Relaxed structures from a DFT study of an O vacancy near the interface of orthorhombic HfO2(100) on amorphous SiO2

They can include metastable forms and reference structures, such as a clean host or a free molecule. Learned potentials proposed many of the starting structures, and made any amorphous part.

A reaction's end (HHf50O173Si37, charge +1), relaxed in r2SCAN:
261
Lattice="11.2608 0 0 0.0512 11.2991 0 0 0 25.829" pbc="T T T"
O 11.151 10.231 0.031
O 6.697 1.073 0.14
O 2.858 6.014 0.168
O 4.926 7.643 0.206
O 9.261 1.9 0.303
O 0.324 6.755 0.325
O 7.227 8.839 0.261
O 4.841 4.128 0.434
O 2.44 10.914 0.389
Hf 2.405 1.838 0.937
Hf 9.069 4.106 0.944
Hf 1.077 4.946 0.939
Hf 3.534 9.278 1.059
Hf 11.243 8.574 1.17
Hf 6.798 10.682 1.244
Hf 4.61 5.875 1.271
Hf 10.421 0.609 1.432
Hf 5.875 2.78 1.353
Hf 8.189 7.375 1.389
O 8.752 10.695 1.747
O 4.22 1.581 1.787
O 10.861 3.674 1.844
O 6.548 6.17 1.867
O 1.842 8.411 1.886
O 7.674 3.308 2.42
O 2.019 3.387 2.436
O 5.312 10.048 2.392
O 0.946 1.083 2.462
O 9.889 7.892 2.54
O 8.858 5.576 2.567
O 4.149 7.872 2.628
O 6.467 1.002 2.722
O 3.236 5.559 2.668
O 10.995 10.182 2.671
O 0.726 6.091 2.947
O 7.477 8.616 2.991
O 3.011 10.66 3.041
O 9.768 1.602 3.128
O 5.298 3.954 3.054
Hf 4.589 0.502 3.592
Hf 0.267 2.828 3.604
Hf 7.03 5.082 3.627
Hf 2.414 7.288 3.593
Hf 9.237 9.649 3.694
Hf 5.625 8.553 3.939
Hf 7.92 1.795 4.007
Hf 3.42 4.042 4.005
Hf 10.265 6.268 3.995
Hf 1.254 10.829 3.974
O 3.47 1.94 4.471
O 10.296 4.201 4.519
O 5.796 6.485 4.471
O 1.236 8.732 4.494
O 8.061 11.037 4.526
O 0.499 1.28 5.049
O 9.527 8.063 5.031
O 5.038 10.306 5.013
O 7.273 3.543 5.054
O 2.73 5.793 5.113
O 1.665 3.524 5.218
O 8.427 5.793 5.188
O 3.915 8.043 5.223
O 6.147 1.281 5.304
O 10.665 10.33 5.261
O 4.651 4.233 5.725
O 0.153 6.487 5.729
O 6.909 8.778 5.677
O 2.429 11.029 5.736
O 9.116 1.996 5.776
Hf 4.556 6.314 6.237
Hf 0.074 8.583 6.242
Hf 2.286 1.782 6.269
Hf 9.072 4.055 6.261
Hf 6.828 10.836 6.252
Hf 10.324 0.614 6.612
Hf 5.841 2.858 6.632
Hf 1.353 5.1 6.637
Hf 8.08 7.387 6.551
Hf 3.623 9.626 6.584
O 6.394 6.19 7.098
O 1.913 8.473 7.107
O 4.114 1.715 7.174
O 10.891 3.935 7.176
O 8.641 10.765 7.167
O 9.856 7.914 7.606
O 5.382 10.19 7.629
O 0.829 1.123 7.652
O 7.614 3.407 7.707
O 3.155 5.615 7.678
O 8.74 5.642 7.797
O 4.269 7.924 7.82
O 11.007 10.157 7.831
O 6.515 1.126 7.942
O 1.984 3.36 7.912
O 0.768 6.222 8.347
O 7.497 8.513 8.318
O 5.251 3.918 8.415
O 3.041 10.754 8.369
O 9.736 1.714 8.456
Hf 2.513 7.389 8.834
Hf 9.198 9.668 8.845
Hf 4.726 0.606 8.892
Hf 0.177 2.853 8.94
Hf 6.923 5.19 8.876
Hf 10.152 6.355 9.12
Hf 1.205 10.803 9.183
Hf 7.88 1.928 9.317
Hf 3.426 4.047 9.282
Hf 5.677 8.645 9.251
O 1.246 8.734 9.635
O 5.659 6.55 9.661
O 10.257 4.303 9.809
O 3.524 1.936 9.929
O 8.276 11.211 9.966
O 0.564 1.225 10.246
O 2.72 5.808 10.228
O 9.566 8.085 10.17
O 5.098 10.402 10.215
O 7.271 3.698 10.39
O 8.365 5.952 10.371
O 10.672 10.27 10.396
O 3.861 8.143 10.509
O 6.134 1.441 10.575
O 1.619 3.517 10.579
O 6.95 8.906 10.923
O 4.616 4.266 11.034
O 11.254 6.502 10.991
O 2.305 10.85 11.107
O 9.072 2.197 11.196
Hf 2.272 1.586 11.428
Hf 4.459 6.369 11.415
Hf 0.144 8.516 11.352
Hf 8.994 4.283 11.479
Hf 9.748 0.346 11.597
Hf 6.61 10.92 11.626
Hf 1.265 5.224 11.798
Hf 8.217 7.585 11.82
Hf 5.908 3.061 12.092
O 6.376 6.347 12.135
O 1.799 8.232 12.302
Hf 3.356 9.457 12.268
O 10.836 3.918 12.435
H 0.384 1.572 12.625
O 8.307 10.944 12.565
O 2.996 5.815 12.791
O 9.855 8.508 12.767
O 3.479 1.085 12.941
O 8.818 5.856 12.962
O 6.075 1.284 13.098
O 4.612 7.729 13.135
O 5.135 10.384 13.054
O 10.838 10.825 13.142
O 1.932 3.289 13.21
O 7.494 3.843 13.175
Si 0.337 2.87 13.365
Si 6.097 7.216 13.549
O 7.282 8.266 13.518
O 4.577 3.479 13.581
O 0.772 5.807 13.708
Si 4.775 0.544 13.769
Si 10.28 9.554 13.992
Si 7.845 5.181 14.118
O 2.74 9.89 14.126
Si 2.237 6.128 14.272
Si 3.194 3.535 14.368
O 6.499 6.011 14.597
O 0.301 8.866 14.688
O 11.002 2.566 14.771
O 2.865 4.909 15.14
O 2.472 7.46 15.113
Si 1.864 8.966 15.108
O 9.149 9.693 15.141
O 4.753 0.701 15.39
O 2.848 2.364 15.434
O 8.729 4.98 15.444
O 0.386 0.279 15.982
Si 11.016 1.739 16.168
Si 4.08 1.854 16.353
O 9.496 7.376 16.359
O 5.008 3.195 16.507
O 9.46 1.577 16.554
Si 9.187 8.958 16.599
Si 9.407 5.799 16.686
O 1.811 9.5 16.652
O 10.806 5.05 17.023
Si 0.594 10.439 17.149
O 0.547 2.649 17.238
O 7.459 3.121 17.243
O 7.768 9.135 17.409
O 10.444 9.644 17.387
Si 6.006 3.624 17.711
Si 8.642 2.2 17.801
O 3.655 1.413 17.855
Si 11.056 3.824 18.071
O 6.072 5.195 18.12
O 8.61 5.613 18.062
O 0.955 11.256 18.498
O 7.986 0.994 18.636
O 9.693 3.12 18.636
Si 7.055 8.915 18.879
O 5.545 2.778 19.006
Si 7.324 5.828 18.982
O 5.437 9.051 19.147
Si 4.247 1.869 19.319
O 0.691 4.305 19.299
O 7.303 7.391 19.313
O 1.248 6.892 19.662
Si 8.406 0.12 19.925
O 7.763 9.968 19.882
Si 0.321 10.93 19.952
O 10.039 11.297 19.957
O 4.726 0.561 20.11
O 0.488 9.348 20.111
Si 1.157 5.422 20.34
O 3.284 2.673 20.364
O 7.47 5.049 20.385
O 3.047 8.738 20.368
Si 1.522 8.219 20.557
Si 4.656 8.783 20.567
O 2.627 5.111 20.906
O 0.967 0.47 21.124
O 7.987 0.93 21.233
O 5.078 4.37 21.169
O 5.146 7.426 21.309
Si 3.568 3.918 21.402
O 0.171 5.488 21.63
Si 4.688 0.185 21.69
Si 6.58 4.627 21.664
O 5.046 9.911 21.669
O 1.091 7.896 22.091
O 3.259 0.455 22.335
O 7.21 3.277 22.264
Si 7.235 1.681 22.408
Si 1.689 0.677 22.535
O 5.749 1.062 22.534
O 6.49 5.785 22.798
Si 0.446 6.579 22.803
Si 5.439 7.02 22.852
O 3.389 3.679 23.005
O 1.396 2.151 23.141
O 4.067 6.677 23.625
O 1.24 10.892 23.647
O 10.344 6.738 23.652
O 6.148 8.223 23.706
O 8.092 1.406 23.762
O 1.594 6.161 23.851
Si 2.528 2.854 24.106
Si 2.799 6.934 24.631
O 3.324 1.739 24.946
O 2.623 8.464 25.136
Si 10.133 6.42 25.239
Si 5.857 8.678 25.208
Si 1.14 11.069 25.23
Si 7.897 1.917 25.252
O 1.882 3.574 25.474
O 10.627 4.766 25.5
O 7.402 3.416 25.617
O 5.184 10.1 25.604
O 0.585 1.237 25.762
O 8.589 5.877 25.795
O 9.634 7.973 25.823

A reaction's end (HHf50O173Si37, charge +1), relaxed in r2SCAN:
261
Lattice="11.2608 0 0 0.0512 11.2991 0 0 0 25.829" pbc="T T T"
O 11.149 10.23 0.035
O 6.698 1.071 0.134
O 2.851 6.013 0.163
O 4.92 7.646 0.21
O 9.263 1.894 0.293
O 0.322 6.756 0.315
O 7.225 8.841 0.261
O 4.846 4.132 0.42
O 2.44 10.915 0.389
Hf 2.403 1.84 0.934
Hf 9.066 4.104 0.936
Hf 1.074 4.946 0.932
Hf 3.534 9.282 1.061
Hf 11.241 8.572 1.171
Hf 6.799 10.684 1.245
Hf 5.876 2.781 1.342
Hf 4.608 5.873 1.267
Hf 10.421 0.61 1.432
Hf 8.188 7.377 1.387
O 8.752 10.698 1.747
O 4.22 1.586 1.781
O 10.858 3.676 1.836
O 6.545 6.178 1.863
O 1.841 8.417 1.882
O 7.671 3.312 2.409
O 2.018 3.393 2.425
O 5.31 10.054 2.391
O 0.946 1.087 2.458
O 9.885 7.897 2.538
O 8.855 5.58 2.562
O 4.146 7.882 2.633
O 6.468 1.007 2.719
O 3.232 5.566 2.662
O 10.993 10.186 2.678
O 0.722 6.099 2.939
O 5.295 3.967 3.039
O 7.476 8.625 2.99
O 3.011 10.668 3.042
O 9.767 1.609 3.122
Hf 4.59 0.509 3.59
Hf 0.266 2.833 3.6
Hf 7.029 5.089 3.621
Hf 2.41 7.297 3.591
Hf 9.235 9.655 3.697
Hf 5.624 8.563 3.941
Hf 7.92 1.803 4.004
Hf 3.421 4.051 3.998
Hf 10.264 6.275 3.991
Hf 1.254 10.834 3.979
O 3.476 1.952 4.466
O 10.294 4.21 4.51
O 5.797 6.495 4.465
O 1.238 8.739 4.495
O 8.067 11.047 4.529
O 0.5 1.288 5.042
O 7.273 3.552 5.043
O 9.528 8.071 5.028
O 5.041 10.319 5.016
O 2.735 5.805 5.106
O 1.665 3.536 5.203
O 8.427 5.804 5.185
O 3.919 8.056 5.231
O 6.151 1.291 5.304
O 10.672 10.332 5.278
O 4.651 4.245 5.717
O 0.16 6.501 5.72
O 6.91 8.791 5.679
O 2.435 11.04 5.739
O 9.118 2.006 5.769
Hf 4.563 6.326 6.233
Hf 2.291 1.794 6.263
Hf 9.069 4.066 6.255
Hf 0.074 8.588 6.25
Hf 6.831 10.85 6.258
Hf 10.32 0.623 6.617
Hf 5.836 2.867 6.631
Hf 1.363 5.113 6.624
Hf 8.085 7.403 6.553
Hf 3.631 9.643 6.59
O 6.394 6.209 7.094
O 1.915 8.5 7.112
O 4.113 1.722 7.179
O 10.897 3.96 7.159
O 8.639 10.774 7.175
O 0.838 1.129 7.638
O 9.858 7.923 7.602
O 5.389 10.207 7.644
O 7.607 3.427 7.694
O 3.16 5.635 7.674
O 8.736 5.656 7.792
O 4.279 7.945 7.826
O 6.51 1.147 7.944
O 1.996 3.375 7.889
O 10.983 10.176 7.876
O 0.779 6.238 8.332
O 7.502 8.53 8.322
O 9.744 1.742 8.429
O 5.247 3.938 8.41
O 3.055 10.763 8.392
Hf 2.531 7.392 8.828
Hf 4.732 0.628 8.916
Hf 0.187 2.876 8.913
Hf 6.912 5.213 8.875
Hf 9.177 9.697 8.886
Hf 10.162 6.36 9.099
Hf 1.211 10.805 9.181
Hf 7.893 1.957 9.302
Hf 3.422 4.059 9.291
Hf 5.68 8.682 9.261
O 1.252 8.731 9.623
O 5.66 6.585 9.664
O 10.246 4.315 9.778
O 3.533 1.958 9.953
O 8.3 11.257 9.953
O 0.56 1.232 10.205
O 2.722 5.826 10.233
O 9.6 8.094 10.163
O 5.147 10.441 10.252
O 7.269 3.729 10.38
O 8.372 5.978 10.362
O 1.607 3.523 10.537
O 3.872 8.188 10.525
O 10.711 10.29 10.507
O 6.168 1.467 10.585
O 7.029 8.963 10.902
O 4.633 4.304 11.027
O 11.265 6.472 10.985
O 9.077 2.237 11.136
O 2.264 10.85 11.117
Hf 0.192 8.473 11.324
Hf 4.444 6.399 11.422
Hf 2.241 1.592 11.451
Hf 9.008 4.311 11.467
Hf 9.938 0.511 11.63
Hf 6.733 10.961 11.634
Hf 1.244 5.176 11.835
Hf 8.228 7.591 11.789
Hf 5.906 3.075 12.072
O 6.382 6.402 12.114
O 1.827 8.274 12.315
Hf 3.381 9.522 12.294
O 10.816 3.933 12.438
O 8.479 11.055 12.551
O 3.002 5.792 12.8
O 9.89 8.533 12.753
O 3.486 0.953 12.921
O 8.822 5.886 12.966
O 6.113 1.29 13.087
O 1.884 3.196 13.131
O 4.611 7.751 13.147
O 5.22 10.363 13.068
Si 0.216 2.613 13.16
O 7.479 3.876 13.162
O 10.908 10.78 13.383
O 4.511 3.391 13.533
Si 6.11 7.261 13.533
O 7.305 8.303 13.489
O 0.767 5.859 13.704
Si 4.825 0.527 13.756
H 0.335 11.159 13.957
Si 7.844 5.204 14.111
Si 10.259 9.376 14.086
O 2.701 9.869 14.172
Si 3.11 3.448 14.308
Si 2.242 6.087 14.28
O 6.507 6.053 14.581
O 11.066 2.522 14.701
O 0.307 8.753 14.761
O 2.806 4.816 15.11
O 2.518 7.401 15.154
Si 1.89 8.894 15.16
O 9.115 9.59 15.18
O 4.795 0.692 15.377
O 2.838 2.288 15.408
O 8.706 4.983 15.451
O 0.393 0.245 15.938
Si 11.041 1.741 16.106
Si 4.087 1.832 16.332
O 9.507 7.337 16.435
O 9.485 1.562 16.5
O 5.005 3.177 16.507
Si 9.401 5.75 16.713
Si 9.172 8.909 16.669
O 1.799 9.469 16.689
O 10.801 5 17.023
O 0.567 2.619 17.206
O 7.466 3.063 17.237
Si 0.584 10.433 17.151
O 10.43 9.647 17.398
O 7.754 9.105 17.452
Si 6.017 3.576 17.71
O 3.662 1.383 17.837
Si 8.664 2.141 17.767
Si 11.067 3.771 18.061
O 6.087 5.144 18.138
O 8.618 5.551 18.094
O 0.904 11.295 18.48
O 8.038 0.907 18.587
O 9.711 3.049 18.62
Si 7.043 8.876 18.92
O 5.563 2.72 19.003
Si 7.329 5.78 19.007
O 5.427 9.007 19.164
Si 4.248 1.831 19.306
O 0.686 4.255 19.3
O 7.308 7.348 19.329
O 1.225 6.849 19.644
Si 8.404 0.087 19.928
O 7.743 9.94 19.918
Si 0.32 10.914 19.946
O 0.524 9.331 20.03
O 10.031 11.233 20.026
O 4.705 0.518 20.106
O 3.291 2.65 20.347
Si 1.148 5.382 20.334
O 7.477 5.017 20.416
O 3.043 8.673 20.368
Si 1.508 8.181 20.529
Si 4.645 8.74 20.582
O 2.625 5.086 20.887
O 0.986 0.436 21.115
O 7.964 0.959 21.188
O 5.078 4.351 21.161
O 5.157 7.392 21.321
Si 3.568 3.895 21.387
O 0.172 5.457 21.631
Si 4.677 0.153 21.689
Si 6.57 4.603 21.687
O 5.017 9.876 21.68
O 1.037 7.89 22.056
O 3.259 0.444 22.346
O 7.186 3.255 22.301
Si 7.227 1.657 22.406
Si 1.687 0.66 22.536
O 5.751 1.019 22.528
O 6.479 5.757 22.823
Si 0.429 6.569 22.791
Si 5.44 7 22.869
O 3.382 3.662 22.989
O 1.389 2.137 23.131
O 4.062 6.671 23.634
O 10.33 6.727 23.643
O 1.233 10.881 23.648
O 6.151 8.208 23.713
O 8.093 1.372 23.753
O 1.588 6.178 23.836
Si 2.52 2.846 24.097
Si 2.791 6.938 24.632
O 3.319 1.736 24.941
O 2.62 8.468 25.134
Si 7.9 1.907 25.24
Si 10.128 6.42 25.234
Si 5.855 8.677 25.211
Si 1.139 11.066 25.232
O 1.876 3.574 25.462
O 10.624 4.767 25.492
O 7.407 3.408 25.599
O 5.182 10.1 25.601
O 0.584 1.236 25.758
O 8.584 5.878 25.793
O 9.631 7.973 25.818

A reaction's end (HHf50O173Si37, charge +1), relaxed in HSE06:
261
Lattice="11.2608 0 0 0.0512 11.2991 0 0 0 25.829" pbc="T T T"
O 9.641 7.961 0.002
O 11.162 10.219 0.041
O 6.712 1.068 0.153
O 2.867 6.005 0.16
O 4.937 7.64 0.21
O 9.269 1.899 0.299
O 0.333 6.752 0.323
O 7.235 8.837 0.259
O 4.862 4.133 0.438
O 2.445 10.91 0.389
Hf 2.402 1.827 0.94
Hf 9.075 4.102 0.948
Hf 1.084 4.946 0.946
Hf 3.541 9.274 1.062
Hf 11.247 8.562 1.179
Hf 4.614 5.872 1.274
Hf 6.802 10.673 1.254
Hf 10.421 0.599 1.432
Hf 5.88 2.778 1.357
Hf 8.19 7.369 1.39
O 4.219 1.593 1.794
O 8.755 10.698 1.755
O 10.864 3.69 1.855
O 6.549 6.175 1.879
O 1.848 8.419 1.893
O 7.672 3.31 2.425
O 2.014 3.381 2.44
O 5.308 10.049 2.397
O 0.938 1.082 2.463
O 9.882 7.892 2.544
O 8.853 5.578 2.572
O 4.15 7.869 2.629
O 6.464 1.002 2.725
O 3.225 5.556 2.661
O 10.992 10.178 2.674
O 0.724 6.108 2.946
O 5.298 3.968 3.05
O 7.476 8.633 2.979
O 3.01 10.673 3.04
O 9.77 1.608 3.121
Hf 4.586 0.501 3.591
Hf 0.262 2.822 3.605
Hf 7.029 5.079 3.63
Hf 2.414 7.285 3.593
Hf 9.235 9.646 3.695
Hf 5.626 8.551 3.941
Hf 7.921 1.792 4.009
Hf 3.42 4.04 4.003
Hf 10.264 6.265 3.998
Hf 1.253 10.825 3.976
O 3.481 1.947 4.479
O 10.306 4.208 4.527
O 5.806 6.492 4.478
O 1.247 8.737 4.501
O 8.072 11.043 4.531
O 0.507 1.276 5.049
O 9.534 8.06 5.033
O 5.045 10.306 5.013
O 7.281 3.541 5.055
O 2.739 5.79 5.11
O 1.671 3.522 5.218
O 8.434 5.791 5.191
O 3.924 8.042 5.225
O 6.16 1.281 5.309
O 10.671 10.326 5.261
O 4.659 4.239 5.718
O 0.163 6.493 5.724
O 6.922 8.784 5.667
O 2.439 11.035 5.73
O 9.127 2.001 5.769
Hf 4.558 6.31 6.236
Hf 0.076 8.579 6.241
Hf 6.831 10.833 6.25
Hf 2.288 1.778 6.266
Hf 9.074 4.052 6.263
Hf 10.323 0.611 6.612
Hf 5.841 2.857 6.632
Hf 1.353 5.098 6.635
Hf 8.08 7.385 6.553
Hf 3.622 9.625 6.583
O 6.395 6.199 7.103
O 1.914 8.483 7.112
O 4.114 1.728 7.179
O 10.893 3.947 7.183
O 8.642 10.774 7.173
O 9.854 7.916 7.607
O 5.379 10.194 7.625
O 0.827 1.128 7.651
O 7.611 3.411 7.707
O 3.151 5.62 7.675
O 8.737 5.646 7.797
O 4.265 7.929 7.821
O 11.005 10.161 7.829
O 6.509 1.133 7.943
O 1.982 3.365 7.912
O 0.77 6.23 8.339
O 7.498 8.523 8.309
O 9.738 1.724 8.449
O 5.253 3.93 8.407
O 3.041 10.764 8.361
Hf 2.51 7.389 8.832
Hf 9.2 9.664 8.841
Hf 4.722 0.606 8.887
Hf 0.177 2.851 8.936
Hf 6.922 5.19 8.874
Hf 10.155 6.349 9.121
Hf 5.678 8.646 9.248
Hf 1.206 10.8 9.183
Hf 7.881 1.925 9.315
Hf 3.428 4.044 9.28
O 1.25 8.739 9.637
O 5.667 6.558 9.663
O 10.266 4.306 9.813
O 3.533 1.94 9.934
O 8.288 11.216 9.967
O 0.571 1.225 10.244
O 2.728 5.806 10.225
O 9.57 8.082 10.169
O 5.111 10.405 10.205
O 7.278 3.697 10.386
O 8.373 5.947 10.37
O 10.674 10.27 10.391
O 3.866 8.145 10.508
O 6.145 1.442 10.576
O 1.629 3.515 10.579
O 6.959 8.914 10.913
O 4.627 4.274 11.026
O 11.264 6.503 10.982
O 2.312 10.854 11.102
O 9.078 2.199 11.187
Hf 0.138 8.516 11.348
Hf 2.272 1.585 11.425
Hf 4.462 6.371 11.409
Hf 8.997 4.28 11.478
Hf 9.739 0.345 11.589
Hf 6.606 10.921 11.626
Hf 1.268 5.222 11.796
Hf 8.212 7.583 11.814
Hf 5.909 3.062 12.085
O 6.378 6.355 12.132
O 1.791 8.235 12.298
Hf 3.347 9.451 12.274
O 10.841 3.916 12.434
H 0.389 1.571 12.633
O 8.299 10.963 12.564
O 2.995 5.82 12.786
O 9.85 8.509 12.761
O 3.466 1.089 12.947
O 8.814 5.856 12.957
O 5.12 10.394 13.046
O 6.061 1.287 13.092
O 4.613 7.729 13.128
O 10.827 10.819 13.133
O 1.931 3.294 13.216
O 7.491 3.851 13.168
Si 0.34 2.874 13.37
Si 6.096 7.222 13.541
O 7.277 8.271 13.507
O 4.572 3.478 13.568
O 0.779 5.8 13.702
Si 4.763 0.55 13.766
Si 10.271 9.554 13.986
Si 7.839 5.189 14.11
O 2.735 9.883 14.129
Si 2.239 6.129 14.266
Si 3.198 3.542 14.364
O 6.495 6.018 14.587
O 0.293 8.871 14.683
O 10.995 2.562 14.766
O 2.875 4.917 15.132
O 2.458 7.459 15.111
Si 1.853 8.966 15.107
O 9.143 9.685 15.136
O 4.748 0.704 15.385
O 2.855 2.376 15.433
O 8.716 4.995 15.44
O 0.372 0.287 15.991
Si 11.004 1.746 16.169
Si 4.082 1.856 16.349
O 9.485 7.379 16.369
O 5.014 3.19 16.504
O 9.45 1.588 16.556
Si 9.179 8.96 16.597
O 1.795 9.504 16.647
Si 9.392 5.803 16.688
O 10.788 5.056 17.027
Si 0.58 10.442 17.148
O 0.532 2.662 17.232
O 7.452 3.114 17.259
O 7.761 9.14 17.407
O 10.434 9.646 17.381
Si 6 3.621 17.713
O 3.652 1.417 17.848
Si 8.641 2.201 17.81
Si 11.045 3.832 18.07
O 6.063 5.192 18.118
O 8.594 5.611 18.059
O 0.938 11.256 18.499
O 9.689 3.124 18.638
O 8.004 0.994 18.652
Si 7.049 8.916 18.874
O 5.528 2.782 19.005
Si 7.31 5.828 18.978
O 5.434 9.049 19.148
Si 4.234 1.871 19.313
O 0.677 4.309 19.298
O 7.294 7.391 19.3
O 1.249 6.882 19.66
Si 8.411 0.111 19.937
O 7.756 9.966 19.877
Si 0.321 10.917 19.955
O 10.039 11.27 19.98
O 4.707 0.564 20.105
O 0.501 9.338 20.091
Si 1.154 5.416 20.341
O 3.275 2.672 20.359
O 7.448 5.056 20.383
O 3.05 8.715 20.369
Si 1.523 8.208 20.551
Si 4.655 8.78 20.567
O 2.624 5.101 20.896
O 0.966 0.447 21.132
O 7.995 0.916 21.246
O 5.07 4.354 21.195
O 5.155 7.434 21.318
Si 3.556 3.908 21.404
O 0.178 5.487 21.636
Si 4.678 0.189 21.683
Si 6.574 4.623 21.667
O 5.031 9.916 21.662
O 1.073 7.899 22.079
O 3.255 0.46 22.338
O 7.216 3.273 22.251
Si 7.234 1.678 22.406
Si 1.684 0.662 22.542
O 5.748 1.064 22.516
O 6.49 5.783 22.797
Si 0.446 6.583 22.803
Si 5.447 7.022 22.856
O 3.352 3.667 23
O 1.377 2.13 23.151
O 4.078 6.682 23.631
O 10.349 6.73 23.659
O 6.155 8.222 23.711
O 1.246 10.876 23.654
O 8.079 1.408 23.765
O 1.603 6.184 23.844
Si 2.507 2.842 24.109
Si 2.811 6.936 24.634
O 3.311 1.737 24.948
O 2.641 8.46 25.146
Si 10.142 6.415 25.246
Si 5.865 8.673 25.212
Si 1.145 11.059 25.235
Si 7.901 1.913 25.257
O 1.872 3.562 25.481
O 10.633 4.768 25.511
O 7.409 3.408 25.627
O 5.195 10.092 25.616
O 0.585 1.222 25.767
O 8.599 5.872 25.803
